Relaxed structures from a DFT study of the intrinsic stacking fault on (111) in a random zinc-blende Al0.25In0.75As alloy

They can include metastable forms and reference structures, such as a clean host or a free molecule. Learned potentials proposed many of the starting structures, and made any amorphous part.

The alloy (18 Al, 72 As and 54 In atoms), relaxed in r2SCAN:
144
Lattice="12.7204 -7.3441 0 0 14.6882 0 2.1201 1.224 20.7952" pbc="T T T"
In 8.538 4.867 0.341
In 6.346 1.199 0.439
In 10.696 1.268 0.385
In 0.046 4.908 0.426
In 4.225 4.868 0.401
Al 2.108 8.612 0.365
Al 0.064 12.233 0.422
In 8.453 -2.445 0.498
Al 2.101 1.168 0.471
In 6.311 8.585 0.468
In 10.626 8.561 0.476
In 4.136 12.247 0.453
As 2.171 8.601 2.835
As 12.853 4.96 2.926
As 12.708 -2.441 3.049
As 2.1 1.09 2.955
As 10.643 1.211 3.015
As 4.269 4.852 3.024
As 8.509 4.86 2.967
As 8.327 -2.505 3.136
As 6.372 1.041 3.084
As 6.439 8.656 3.106
As 10.45 8.658 3.108
As 4.231 12.359 3.102
Al 2.15 13.459 3.847
In 12.719 -4.929 3.882
In 10.528 -1.256 3.943
In 4.232 2.362 3.896
In 8.48 2.405 3.879
In 12.793 2.47 3.865
In 6.399 6.135 3.882
In 10.636 6.125 3.862
In 2.145 6.169 3.86
In 4.228 9.846 3.93
Al 8.433 9.844 3.941
Al 6.321 -1.283 3.954
As 8.443 9.913 6.429
As 2.248 13.39 6.352
As 12.764 -4.88 6.513
As 6.333 -1.375 6.467
As 8.489 2.444 6.499
As 12.83 2.353 6.518
As 4.256 2.475 6.532
As 10.626 6.094 6.507
As 6.363 6.155 6.51
As 2.121 6.289 6.504
As 10.467 -1.288 6.585
As 4.098 9.84 6.587
Al 8.424 -2.467 7.324
In 12.806 4.86 7.336
In 10.573 8.606 7.323
Al 4.236 12.21 7.287
In 12.739 -2.392 7.394
In 2.155 1.15 7.357
In 6.376 1.151 7.369
In 10.613 1.218 7.409
In 8.461 4.894 7.446
In 4.211 4.964 7.434
Al 2.119 8.582 7.398
In 6.321 8.63 7.379
As 8.506 -2.461 9.814
As 4.251 12.202 9.785
As 2.08 8.445 9.887
As 12.858 -2.357 10.037
As 2.17 1.203 9.989
As 6.475 1.298 10.012
As 10.49 1.341 10.047
As 12.709 4.876 9.97
As 6.34 8.441 10.022
As 10.589 8.577 9.957
As 8.307 4.856 10.097
As 4.21 5.034 10.092
In 12.744 -4.877 10.828
In 6.371 -1.229 10.753
In 10.615 -1.183 10.815
In 10.537 6.097 10.828
In 4.186 9.749 10.823
In 8.44 9.793 10.84
In 2.154 13.411 10.841
In 12.739 2.419 10.901
In 4.288 2.498 10.861
Al 8.464 2.498 10.852
Al 6.295 6.121 10.865
Al 2.144 6.171 10.866
As 8.509 2.498 13.321
As 6.196 6.217 13.339
As 6.381 -1.251 13.384
As 10.583 6.125 13.447
As 2.114 6.261 13.367
As 12.743 -4.921 13.452
As 10.751 -1.131 13.455
As 4.244 2.425 13.489
As 4.091 9.735 13.494
As 8.447 9.828 13.471
As 2.141 13.27 13.47
As 12.842 2.4 13.558
In 8.515 0.031 14.248
Al 4.174 7.363 14.228
In 10.618 -3.629 14.299
In 4.235 -0.073 14.339
Al 12.792 0.031 14.266
In 6.381 3.738 14.274
In 2.125 3.755 14.277
In 8.404 7.329 14.303
In 12.764 7.285 14.332
In 6.255 10.997 14.333
In 10.652 3.665 14.351
Al 2.121 10.969 14.364
As 12.745 0.017 16.741
As 4.226 7.312 16.711
As 10.561 -3.694 16.913
As 8.488 0.035 16.877
As 2.134 3.631 16.909
As 6.519 3.733 16.912
As 8.433 7.214 16.945
As 2.107 11.152 16.855
As 4.256 -0.138 16.974
As 10.653 3.821 17.01
As 12.736 7.223 16.965
As 6.184 11.069 16.967
In 12.714 -2.427 17.75
In 10.641 1.273 17.726
In 2.151 8.625 17.668
In 8.409 -2.437 17.755
In 2.139 1.163 17.842
In 6.348 1.246 17.781
In 4.288 4.877 17.757
Al 8.533 4.886 17.774
Al 12.776 4.905 17.774
In 10.579 8.506 17.751
In 6.306 8.554 17.755
Al 4.16 12.226 17.806
As 8.495 4.882 20.242
As 12.897 4.98 20.264
As 2.266 8.608 20.316
As 4.122 12.179 20.311
As 8.423 -2.411 20.375
As 12.723 -2.427 20.376
As 10.649 1.234 20.358
As 6.239 1.278 20.411
As 4.236 4.723 20.403
As 6.231 8.614 20.395
As 10.586 8.591 20.368
As 2.222 1.149 20.493

The alloy (18 Al, 72 As and 54 In atoms), relaxed in r2SCAN:
144
Lattice="12.7204 -7.3441 0 0 14.6882 0 -2.1201 1.224 20.7945" pbc="T T T"
In 6.352 1.208 0.428
In 10.689 1.277 0.354
In 0.036 4.899 0.406
In 4.224 4.87 0.394
In 8.536 4.861 0.379
Al 2.091 8.615 0.393
Al 0.062 12.231 0.407
In 10.63 -6.136 0.47
In 8.448 -2.445 0.518
Al 2.094 1.16 0.477
In 6.308 8.577 0.467
In 4.119 12.256 0.451
As 2.145 8.611 2.876
As 0.136 12.297 2.905
As 2.087 1.074 2.966
As 10.642 1.225 2.975
As 8.517 4.845 3.016
As -0.02 4.891 3.025
As 4.275 4.852 3.012
As 10.465 -6.043 3.099
As 4.209 -2.309 3.097
As 6.385 1.054 3.069
As 6.445 8.643 3.103
As 8.329 -2.5 3.164
In 2.135 6.147 3.838
Al 8.45 -4.862 3.922
Al 6.301 -1.264 3.932
In 10.546 -1.228 3.907
In -0.003 2.417 3.897
In 4.228 2.356 3.857
In 8.496 2.378 3.927
In 6.396 6.126 3.91
In 10.665 6.117 3.868
In 0.03 9.834 3.9
In 4.239 9.863 3.897
Al 2.12 13.447 3.885
As 8.513 -4.876 6.396
As 6.22 -1.292 6.429
As 2.092 13.32 6.417
As 10.595 -1.071 6.538
As 4.24 2.442 6.482
As 0.039 2.482 6.532
As 10.757 6.036 6.515
As 6.385 6.1 6.545
As 2.122 6.18 6.475
As 4.192 9.908 6.54
As 8.577 2.34 6.565
As -0.124 9.851 6.566
In 10.628 8.538 7.342
In 6.357 8.615 7.336
Al 0.042 12.199 7.331
Al 4.192 12.251 7.289
In 8.463 -2.403 7.354
In 2.143 1.14 7.369
In 6.352 1.184 7.386
Al 10.611 1.238 7.393
In 8.555 4.847 7.374
In 4.204 4.897 7.432
In -0.01 4.968 7.43
In 2.061 8.625 7.417
As 4.277 -2.439 9.788
As 0.037 12.192 9.82
As 10.574 1.108 9.884
As 10.641 -6.119 9.979
As 8.606 -2.356 10.004
As 2.232 1.295 10.011
As 6.244 1.329 10.028
As 8.464 4.873 10
As 6.368 8.581 9.967
As 4.061 4.852 10.088
As -0.024 5.037 10.088
As 2.1 8.435 10.05
In 8.506 -4.86 10.846
In 2.151 -1.226 10.769
In 6.377 -1.183 10.822
Al 10.62 -1.174 10.844
Al 4.223 2.493 10.844
In 6.287 6.097 10.832
In 10.642 6.079 10.824
In 4.21 9.809 10.813
In 8.496 2.406 10.894
In 0.045 2.502 10.856
Al 2.056 6.114 10.878
In -0.048 9.743 10.853
As 4.271 2.495 13.314
As 1.956 6.213 13.348
As 10.592 -1.085 13.352
As 2.147 13.438 13.395
As 6.513 -1.134 13.46
As 0.005 2.424 13.486
As 10.622 5.93 13.458
As 6.335 6.127 13.451
As -0.15 9.733 13.515
As 4.207 9.833 13.452
As 8.503 9.775 13.465
As 8.6 2.396 13.552
Al -0.07 7.357 14.23
In 6.371 -3.631 14.307
In 10.611 -3.585 14.278
In 4.28 0.033 14.253
Al 8.556 0.029 14.265
In 2.144 3.733 14.275
In 6.412 3.665 14.347
In 4.16 7.338 14.305
In 8.524 7.285 14.321
In 2.022 10.995 14.338
In -0.005 14.615 14.337
Al 10.596 3.629 14.36
As 8.512 0.014 16.739
As -0.011 7.307 16.713
As 10.618 -3.71 16.909
As 4.252 0.033 16.881
As 2.287 3.733 16.912
As 10.586 3.81 16.852
As 4.191 7.221 16.948
As 6.319 10.99 16.921
As 6.416 3.819 17.005
As 8.499 7.226 16.955
As 1.951 11.07 16.972
As 0.023 14.548 16.973
In 8.472 -2.429 17.748
In 6.405 1.269 17.721
In 10.637 1.282 17.665
In 2.112 1.247 17.782
In 0.054 4.871 17.76
Al 4.3 4.89 17.771
Al 8.534 4.911 17.767
In 6.342 8.499 17.759
In 10.623 8.506 17.83
In 2.061 8.557 17.764
Al -0.078 12.222 17.802
In 4.172 12.252 17.772
As 4.258 4.89 20.239
As 8.647 4.991 20.255
As -1.978 8.606 20.314
As -0.123 12.173 20.307
As 4.173 -2.409 20.394
As 8.467 -2.433 20.373
As 6.405 1.227 20.351
As 1.998 1.286 20.411
As -0.006 4.717 20.407
As 1.975 8.619 20.406
As 6.344 8.579 20.378
As -2.019 15.833 20.48

The alloy (18 Al, 72 As and 54 In atoms), relaxed in r2SCAN:
144
Lattice="12.7204 -7.3441 0 0 14.6882 0 0 -2.448 20.7946" pbc="T T T"
In 6.346 1.211 0.407
In 10.687 1.266 0.4
In 0.053 4.903 0.388
In 4.22 4.876 0.425
In 8.531 4.864 0.375
Al 2.106 8.601 0.382
In 6.31 8.579 0.442
Al 0.058 12.229 0.413
In 10.628 -6.126 0.472
In 8.459 -2.458 0.515
Al 2.093 1.168 0.457
In 4.123 12.237 0.471
As 2.083 1.103 2.937
As 2.176 8.58 2.859
As 0.129 12.305 2.911
As 12.718 -2.444 3.001
As 6.371 1.064 3.041
As 10.639 1.214 3.034
As 8.5 4.86 3.009
As 10.455 -6.02 3.105
As 4.212 -2.336 3.125
As 4.262 4.867 3.054
As 6.445 8.65 3.072
As 8.337 -2.517 3.159
Al 2.126 -1.204 3.84
In 12.715 -4.908 3.887
Al 6.32 -1.255 3.885
In 10.56 -1.271 3.926
In 4.222 2.356 3.866
In 8.468 2.394 3.917
In 2.115 6.149 3.914
In 10.647 6.139 3.851
In 6.391 6.156 3.92
In 0.08 9.82 3.859
In 4.248 9.823 3.937
Al 8.423 -4.874 3.952
As 2.127 -1.18 6.341
As 8.345 -4.965 6.446
As 6.359 -1.225 6.357
As 8.495 2.426 6.548
As 4.225 2.48 6.494
As 0.006 2.598 6.521
As 10.644 6.13 6.491
As 0.161 9.72 6.508
As 10.692 -1.326 6.565
As 1.989 6.187 6.579
As 6.328 6.238 6.56
As 4.216 9.643 6.594
In 4.238 -2.471 7.308
Al 6.338 8.571 7.348
In 0.066 12.215 7.346
In 10.596 -6.063 7.362
In 8.452 -2.474 7.362
In 6.321 1.198 7.416
In 10.676 1.184 7.366
In 2.092 1.255 7.413
Al 0.009 4.907 7.387
In 4.181 4.946 7.401
In 8.474 4.931 7.368
Al 2.138 8.522 7.378
As 6.411 8.569 9.832
As 12.689 -2.571 9.879
As 2.145 8.513 9.854
As 10.727 -6.024 10.012
As 4.347 -2.351 9.964
As 8.353 -2.338 10.009
As 10.588 1.204 9.994
As 4.219 4.758 10.04
As 8.489 4.9 9.993
As 0.067 12.242 9.982
As 6.184 1.173 10.073
As 2.091 1.349 10.073
In 4.27 9.812 10.744
In 8.506 -4.843 10.832
Al 6.337 -1.178 10.837
In 8.407 2.411 10.835
Al 0.022 2.493 10.843
In 6.327 6.122 10.833
In 10.64 6.153 10.836
In 0.036 9.755 10.839
In 10.61 -1.266 10.881
In 2.178 -1.169 10.879
Al 4.174 2.433 10.859
In 2.067 6.056 10.858
As 12.716 -4.759 13.35
As 6.391 -1.179 13.309
As 4.074 2.535 13.335
As 4.267 9.776 13.378
As 8.636 -4.8 13.466
As 2.129 -1.251 13.501
As 10.718 -1.277 13.544
As 8.454 2.447 13.453
As 1.969 6.058 13.518
As 10.628 6.098 13.458
As 6.324 6.157 13.466
As 0.018 9.603 13.469
Al 2.052 3.682 14.227
In 6.398 -3.638 14.254
Al 10.681 -3.641 14.264
In 0.01 0.086 14.279
In 4.27 0.061 14.277
In 10.638 3.612 14.328
In 6.277 3.659 14.3
In 4.138 7.334 14.33
In 8.497 7.385 14.298
In 2.116 10.938 14.343
In 8.531 -0.013 14.351
Al 12.713 -0.045 14.36
As 10.633 -3.652 16.738
As 2.105 3.641 16.709
As 6.373 -3.631 16.882
As 0.021 -0.035 16.909
As 4.408 0.059 16.914
As 12.703 0.143 16.854
As 6.313 3.549 16.941
As 8.439 7.323 16.913
As 8.532 0.148 17.012
As 10.616 3.551 16.962
As 4.068 7.404 16.966
As 2.138 10.876 16.978
In 10.594 -6.098 17.74
In 8.53 -2.401 17.731
In 4.183 4.886 17.749
In 0.034 4.96 17.669
In 4.229 -2.429 17.787
In 2.179 1.206 17.751
Al 6.415 1.223 17.775
Al 10.651 1.235 17.779
In 8.462 4.832 17.753
Al 2.04 8.551 17.808
In 6.291 8.586 17.762
In 0.018 12.181 17.833
As 6.37 1.226 20.242
As 10.764 1.305 20.271
As 0.14 4.94 20.317
As 1.997 8.495 20.315
As 10.601 -6.103 20.364
As 8.53 -2.45 20.362
As 4.115 -2.403 20.416
As 2.128 1.049 20.393
As 4.104 4.938 20.389
As 8.469 4.909 20.37
As 6.299 8.61 20.384
As 0.096 12.161 20.482

The alloy (18 Al, 72 As and 54 In atoms), relaxed in r2SCAN:
144
Lattice="12.7204 -7.3441 0 0 14.6882 0 -2.1201 1.224 20.7958" pbc="T T T"
In 8.529 4.862 0.347
In 6.347 1.201 0.423
In 10.701 1.28 0.379
In 0.049 4.895 0.392
In 4.217 4.868 0.409
Al 2.11 8.61 0.386
Al 0.06 12.223 0.413
In 10.62 -6.124 0.479
In 8.463 -2.446 0.518
Al 2.091 1.156 0.474
In 6.312 8.581 0.476
In 4.131 12.25 0.459
As 2.177 8.604 2.866
As 0.124 12.286 2.914
As 2.078 1.074 2.96
As 10.646 1.241 3.007
As -0.01 4.885 3.007
As 4.252 4.858 3.032
As 8.492 4.86 2.976
As 10.445 -6.021 3.112
As 4.223 -2.315 3.108
As 6.364 1.05 3.066
As 6.443 8.654 3.113
As 8.351 -2.492 3.162
In 10.638 6.128 3.823
Al 6.326 -1.271 3.928
In 10.572 -1.229 3.9
In -0.009 2.417 3.893
In 4.211 2.356 3.858
In 8.466 2.4 3.882
In 6.382 6.135 3.899
In 2.113 6.158 3.862
In 0.075 9.812 3.897
In 4.248 9.865 3.929
Al 2.122 13.441 3.857
Al 8.43 -4.841 3.956
As 8.364 -4.795 6.439
As 6.374 -1.336 6.417
As 10.589 6.093 6.449
As 2.1 13.309 6.359
As 10.752 -1.125 6.521
As -0.005 2.449 6.522
As 4.197 2.414 6.478
As 8.488 2.423 6.499
As 6.305 6.122 6.525
As 2.013 6.208 6.504
As 0.159 9.711 6.558
As 4.229 9.925 6.579
Al 6.327 -3.648 7.307
In 4.22 -0.077 7.327
In 10.67 3.619 7.338
In 8.462 7.389 7.323
Al 2.13 11.01 7.328
In 0.024 14.639 7.323
In 10.572 -3.612 7.375
In 8.508 -0.052 7.361
In 6.339 3.636 7.394
In 2.115 3.728 7.419
Al 0.035 7.363 7.403
In 4.174 7.407 7.397
As 6.332 -3.646 9.801
As 2.071 11.038 9.815
As 0.009 7.208 9.914
As 10.62 -3.529 10.025
As 8.631 -0.067 10.001
As -0.002 0.042 9.954
As 4.263 0.143 9.98
As 6.291 3.578 10.034
As 10.595 3.64 9.963
As 4.085 7.285 10.031
As 8.458 7.349 9.959
As 2.252 3.762 10.073
In 8.467 -4.847 10.805
In 2.144 -1.202 10.805
In 6.4 -1.197 10.819
Al 10.659 -1.197 10.84
In 0.048 2.513 10.849
Al 4.246 2.483 10.834
Al 2.06 6.121 10.833
In 6.301 6.094 10.829
In 10.605 6.104 10.85
In -0.001 9.717 10.842
In 4.197 9.811 10.774
In 8.49 2.402 10.918
As 4.273 2.488 13.316
As 1.945 6.212 13.32
As 10.613 -1.091 13.357
As 4.206 9.829 13.426
As 8.485 9.78 13.438
As 2.148 13.444 13.431
As 6.525 -1.132 13.462
As -0.002 2.419 13.485
As 10.6 5.94 13.483
As 6.334 6.121 13.455
As -0.126 9.721 13.513
As 8.598 2.4 13.575
Al -0.059 7.352 14.242
In 6.361 -3.63 14.3
In 10.6 -3.593 14.271
In 4.291 0.031 14.269
Al 8.57 0.026 14.263
In 2.14 3.732 14.26
In 4.153 7.335 14.284
In 8.505 7.301 14.336
In 2.034 10.991 14.345
In -0.016 14.616 14.35
Al 10.608 3.626 14.351
In 6.406 3.663 14.362
As 8.517 0.016 16.74
As -0.01 7.306 16.722
As 10.593 3.81 16.848
As 10.613 -3.717 16.904
As 4.259 0.038 16.895
As 2.282 3.732 16.9
As 4.188 7.219 16.932
As 6.313 10.992 16.913
As 6.411 3.821 17.017
As 8.491 7.231 16.966
As 1.955 11.068 16.979
As 0.014 14.55 16.984
In 8.471 -2.43 17.739
In 6.415 1.272 17.735
In 10.638 1.285 17.673
In 2.11 1.248 17.779
In 0.051 4.866 17.752
Al 4.289 4.891 17.769
Al 8.537 4.909 17.764
In 6.331 8.504 17.755
In 10.615 8.507 17.846
In 2.066 8.553 17.766
Al -0.076 12.222 17.807
In 4.173 12.255 17.778
As 4.246 4.885 20.236
As 8.65 4.985 20.253
As -1.97 8.608 20.322
As -0.116 12.172 20.314
As 4.186 -2.409 20.399
As 8.476 -2.432 20.363
As 6.417 1.232 20.365
As 1.995 1.278 20.409
As 0.002 4.708 20.397
As 1.99 8.613 20.406
As 6.342 8.586 20.373
As -2.028 15.831 20.497

The alloy (18 Al, 72 As and 54 In atoms), relaxed in r2SCAN:
144
Lattice="12.7204 -7.3441 0 0 14.6882 0 0 -2.448 20.7938" pbc="T T T"
In 6.347 1.204 0.429
In 10.696 1.281 0.391
In 0.049 4.906 0.394
In 4.219 4.871 0.408
In 8.532 4.866 0.358
Al 2.111 8.613 0.394
Al 0.057 12.23 0.415
In 10.613 -6.124 0.471
In 4.125 -2.436 0.457
In 8.463 -2.445 0.512
Al 2.094 1.157 0.463
In 6.312 8.586 0.471
As 2.087 1.068 2.944
As 2.184 8.599 2.876
As 0.124 12.294 2.917
As 12.71 -2.453 3.009
As 10.646 1.233 3.02
As 4.26 4.849 3.032
As 8.509 4.855 2.99
As 10.435 -6.026 3.104
As 4.216 -2.315 3.105
As 6.371 1.051 3.07
As 6.445 8.651 3.108
As 8.348 -2.498 3.156
In 12.712 -4.937 3.842
Al 6.321 -1.274 3.911
Al 2.121 -1.241 3.864
In 10.563 -1.238 3.917
In 4.213 2.347 3.862
In 8.471 2.397 3.906
In 2.124 6.148 3.869
In 6.393 6.131 3.889
In 10.647 6.135 3.851
In 0.077 9.82 3.887
In 4.257 9.868 3.935
Al 8.426 -4.842 3.957
As 8.36 -4.789 6.444
As 2.097 -1.358 6.373
As 6.363 -1.335 6.39
As 12.715 -4.91 6.458
As 10.732 -1.134 6.542
As 4.188 2.402 6.484
As 8.483 2.428 6.529
As 6.315 6.126 6.511
As 10.602 6.113 6.484
As 2.024 6.193 6.513
As 0.163 9.734 6.541
As 4.246 9.941 6.588
Al 6.342 -3.619 7.329
Al 0.036 7.378 7.343
In 8.456 7.398 7.339
Al 2.14 11.028 7.317
In 10.597 -3.646 7.353
In 4.23 -0.085 7.356
In 8.474 -0.061 7.367
In 0.036 -0.019 7.373
In 6.315 3.647 7.393
In 10.674 3.631 7.355
In 2.086 3.695 7.406
In 4.19 7.414 7.377
As 6.393 -3.506 9.838
As 12.714 -0.025 9.82
As 2.099 11.082 9.801
As 10.756 -3.737 9.994
As 8.404 -0.103 10.01
As 0.04 0.138 10.021
As 4.363 0.062 10.023
As 6.196 3.601 10.031
As 10.572 3.664 9.983
As 4.191 7.354 10.004
As 8.448 7.371 9.977
As 2.121 3.536 10.055
In 4.255 9.878 10.741
In 8.503 -4.822 10.825
In 2.173 -1.182 10.839
Al 6.359 -1.204 10.796
Al 4.19 2.415 10.846
In 8.41 2.405 10.829
In 10.622 6.157 10.831
In 0.026 9.763 10.794
In 10.628 -1.252 10.874
Al 0.042 2.459 10.872
In 2.063 6.064 10.883
In 6.319 6.098 10.868
As 6.394 -1.19 13.284
As 4.071 2.522 13.332
As 12.716 -4.776 13.38
As 0.021 9.601 13.44
As 4.269 9.799 13.383
As 8.633 -4.783 13.467
As 2.121 -1.265 13.474
As 10.726 -1.264 13.542
As 8.454 2.445 13.454
As 1.971 6.05 13.542
As 6.326 6.135 13.501
As 10.618 6.096 13.46
Al 2.055 3.669 14.241
In 6.398 -3.63 14.274
Al 10.682 -3.633 14.263
In 4.266 0.04 14.258
In 8.528 -0.018 14.342
In 0.008 0.066 14.286
In 6.273 3.634 14.319
In 10.643 3.607 14.321
In 4.142 7.343 14.321
In 8.493 7.395 14.297
In 2.109 10.937 14.346
Al 12.718 -0.039 14.359
As 10.637 -3.648 16.74
As 2.111 3.634 16.722
As 6.378 -3.635 16.896
As 0.021 -0.046 16.914
As 4.406 0.052 16.898
As 12.706 0.144 16.852
As 8.442 7.325 16.912
As 8.531 0.144 17.003
As 6.308 3.538 16.957
As 10.615 3.549 16.955
As 4.07 7.407 16.963
As 2.133 10.875 16.98
In 10.597 -6.096 17.737
In 8.533 -2.398 17.736
In 8.459 4.832 17.745
In 0.04 4.961 17.672
In 4.228 -2.428 17.779
In 2.18 1.196 17.755
Al 6.413 1.209 17.775
Al 10.651 1.234 17.769
In 4.185 4.891 17.758
Al 2.042 8.551 17.808
In 6.293 8.579 17.771
In 0.012 12.175 17.843
As 6.37 1.214 20.242
As 10.767 1.314 20.258
As 0.148 4.946 20.323
As 1.998 8.502 20.315
As 10.599 -6.099 20.362
As 4.118 -2.392 20.405
As 8.534 -2.437 20.366
As 2.121 1.042 20.398
As 4.108 4.946 20.401
As 8.459 4.914 20.364
As 6.302 8.613 20.393
As 0.088 12.163 20.491

The alloy (18 Al, 72 As and 54 In atoms), relaxed in r2SCAN:
144
Lattice="12.7204 -7.3441 0 0 14.6882 0 2.1201 1.224 20.7948" pbc="T T T"
In 8.53 4.866 0.339
In 6.34 1.199 0.434
In 10.695 1.274 0.384
In 0.041 4.898 0.405
In 4.217 4.862 0.4
Al 2.105 8.613 0.384
Al 0.053 12.226 0.413
In 8.465 -2.447 0.524
Al 2.095 1.16 0.476
In 6.308 8.582 0.458
In 10.618 8.561 0.482
In 4.13 12.248 0.458
As 12.838 4.95 2.912
As 2.176 8.612 2.86
As 12.71 -2.454 3.024
As 2.098 1.079 2.965
As 10.649 1.235 3.013
As 4.259 4.851 3.022
As 8.503 4.864 2.967
As 6.368 1.049 3.078
As 6.446 8.654 3.092
As 10.45 8.66 3.117
As 4.23 12.37 3.107
As 8.365 -2.496 3.17
In 2.129 6.164 3.845
Al 2.123 13.439 3.841
In 12.72 -4.933 3.882
Al 6.336 -1.278 3.928
In 10.575 -1.225 3.942
In 4.226 2.363 3.895
In 8.472 2.407 3.873
In 12.792 2.479 3.892
In 6.387 6.136 3.87
In 10.635 6.126 3.854
Al 8.429 9.836 3.949
In 4.254 9.858 3.922
As 2.085 13.298 6.334
As 6.381 -1.346 6.414
As 8.348 9.872 6.43
As 12.718 -4.905 6.508
As 4.217 2.425 6.526
As 8.489 2.444 6.488
As 12.871 2.386 6.55
As 6.299 6.124 6.489
As 10.571 6.091 6.489
As 2.035 6.222 6.482
As 10.746 -1.118 6.574
As 4.231 9.91 6.573
In 10.559 -3.641 7.343
In 4.206 -0.101 7.287
In 12.746 7.287 7.326
Al 2.138 11.004 7.308
Al 6.322 11.028 7.304
In 8.485 -0.017 7.375
Al 12.791 0.039 7.38
In 10.663 3.613 7.387
In 2.102 3.746 7.396
In 6.368 3.673 7.429
In 4.195 7.398 7.417
In 8.426 7.378 7.357
As 2.11 11.004 9.792
As 6.323 11.022 9.798
As 12.889 -0.051 9.872
As 4.214 0.031 9.926
As 10.553 -3.656 9.979
As 8.49 0.151 10.017
As 10.538 3.574 10.028
As 2.145 3.828 10.042
As 8.326 7.282 10.004
As 12.7 7.331 9.958
As 6.488 3.75 10.08
As 4.244 7.209 10.06
In 12.732 -4.868 10.823
In 6.362 -1.214 10.787
In 10.665 -1.152 10.813
In 4.284 2.5 10.85
Al 8.488 2.488 10.844
In 10.537 6.089 10.824
In 4.211 9.761 10.813
In 8.404 9.78 10.834
In 2.118 13.418 10.834
In 12.762 2.408 10.857
Al 6.32 6.107 10.855
Al 2.146 6.156 10.86
As 8.518 2.496 13.322
As 6.195 6.207 13.336
As 6.386 -1.246 13.418
As 2.111 6.252 13.37
As 12.737 -4.923 13.454
As 10.779 -1.114 13.458
As 4.24 2.413 13.486
As 12.852 2.401 13.53
As 10.572 6.124 13.452
As 4.101 9.737 13.491
As 8.43 9.819 13.473
As 2.123 13.27 13.468
Al 4.175 7.36 14.218
In 10.609 -3.624 14.278
In 4.224 -0.08 14.344
In 8.532 0.033 14.256
Al 12.809 0.041 14.276
In 2.123 3.747 14.28
In 6.381 3.726 14.27
In 10.663 3.662 14.346
In 8.395 7.323 14.314
In 12.751 7.286 14.336
Al 2.125 10.968 14.352
In 6.255 10.998 14.355
As 12.756 0.027 16.749
As 4.229 7.312 16.705
As 2.11 11.153 16.847
As 10.558 -3.69 16.897
As 8.498 0.038 16.885
As 2.135 3.631 16.91
As 6.522 3.73 16.908
As 4.252 -0.138 16.979
As 10.657 3.819 17.005
As 8.433 7.216 16.953
As 12.737 7.226 16.967
As 6.191 11.072 16.986
In 12.71 -2.426 17.738
In 10.648 1.274 17.738
In 10.58 8.512 17.746
In 2.162 8.63 17.676
In 8.417 -2.432 17.77
In 2.137 1.165 17.848
In 6.349 1.244 17.778
In 4.291 4.875 17.751
Al 8.535 4.884 17.77
Al 12.777 4.905 17.766
In 6.302 8.553 17.762
Al 4.159 12.224 17.809
As 8.488 4.879 20.237
As 12.887 4.979 20.253
As 2.266 8.608 20.324
As 4.117 12.175 20.314
As 8.427 -2.404 20.392
As 12.714 -2.433 20.365
As 10.648 1.231 20.37
As 6.233 1.275 20.408
As 4.233 4.713 20.397
As 6.222 8.61 20.402
As 10.582 8.589 20.363
As 2.212 1.146 20.499
